Relaxed point defects in KCB3N2 (Amm2)

Each is one defect in a periodic cell, named by the atoms that it adds and removes. Nearby atoms may have rearranged, and its site needn't be the most stable one. Unless it was free, the lattice is the bulk crystal's, which may come from another functional.

One N vacancy (B36C12K12N23, net moment 0.9 μB), relaxed in r2SCAN:
83
Lattice="0 -7.7448 -8.9393 -5.2716 0 -13.409 0 0 -26.818" pbc="T T T"
K -2.638 -7.738 -41.834
K -2.63 -7.663 -37.33
K -2.659 -3.784 -35.114
N 0 -6.47 -33.502
K -2.632 -7.691 -32.952
B 0 -6.437 -32.008
N 0 -5.165 -31.259
K -2.643 -3.859 -30.648
B 0 -5.188 -29.77
B 0 -2.562 -29.771
N 0 -6.46 -29.016
C 0 -3.873 -29.023
K -2.634 -7.738 -28.425
B 0 -6.433 -27.531
B 0 -3.866 -27.515
B 0 -1.292 -27.531
N 0 -5.157 -26.778
N 0 -2.571 -26.778
K -2.635 -3.883 -26.169
B 0 -5.192 -25.294
B 0 -2.565 -25.295
B 0 -0.018 -25.272
N 0 -6.466 -24.539
C 0 -3.879 -24.549
N 0 -1.296 -24.541
K -2.642 -7.663 -23.921
B 0 -6.441 -23.056
B 0 -1.323 -23.06
B 0 -3.882 -23.042
N 0 -5.169 -22.305
N 0 -2.594 -22.306
C 0 -0.004 -22.322
K -2.612 -3.784 -21.705
B 0 -5.198 -20.824
B 0 -2.566 -20.824
B 0 -0.003 -20.813
N 0 -6.475 -20.07
C 0 -3.882 -20.077
N 0 -1.291 -20.074
K -2.639 -7.691 -19.543
B 0 -6.452 -18.589
B 0 -3.885 -18.572
B 0 -1.319 -18.59
N 0 -5.176 -17.837
N 0 -2.595 -17.836
C 0 -0.004 -17.843
K -2.629 -3.859 -17.239
B 0 -5.199 -16.356
B 0 -2.568 -16.354
B 0 -0.01 -16.335
N 0 -6.473 -15.604
C 0 -3.884 -15.608
N 0 -1.298 -15.597
B 0 -6.444 -14.124
B 0 -3.886 -14.104
B 0 -1.329 -14.114
N 0 -5.173 -13.37
N 0 -2.607 -13.354
C 0 -0.014 -13.369
K -2.637 -3.883 -12.761
B 0 -7.742 -11.856
B 0 -5.202 -11.899
B 0 -2.583 -11.871
B 0 -0.017 -11.866
N 0 -6.443 -11.111
C 0 -3.915 -11.119
N 0 -1.312 -11.127
B 0 -1.344 -9.652
B 0 -6.382 -9.629
B 0 -3.909 -9.627
C 0 -7.703 -8.893
N 0 -2.634 -8.891
C 0 -0.028 -8.904
B 0 -5.216 -7.435
B 0 -2.568 -7.416
B 0 -0.015 -7.4
C 0 -3.898 -6.714
N 0 -1.3 -6.661
B 0 -3.892 -5.186
B 0 -1.321 -5.18
N 0 -2.601 -4.444
C 0 -0.005 -4.427
N 0 -1.284 -2.192
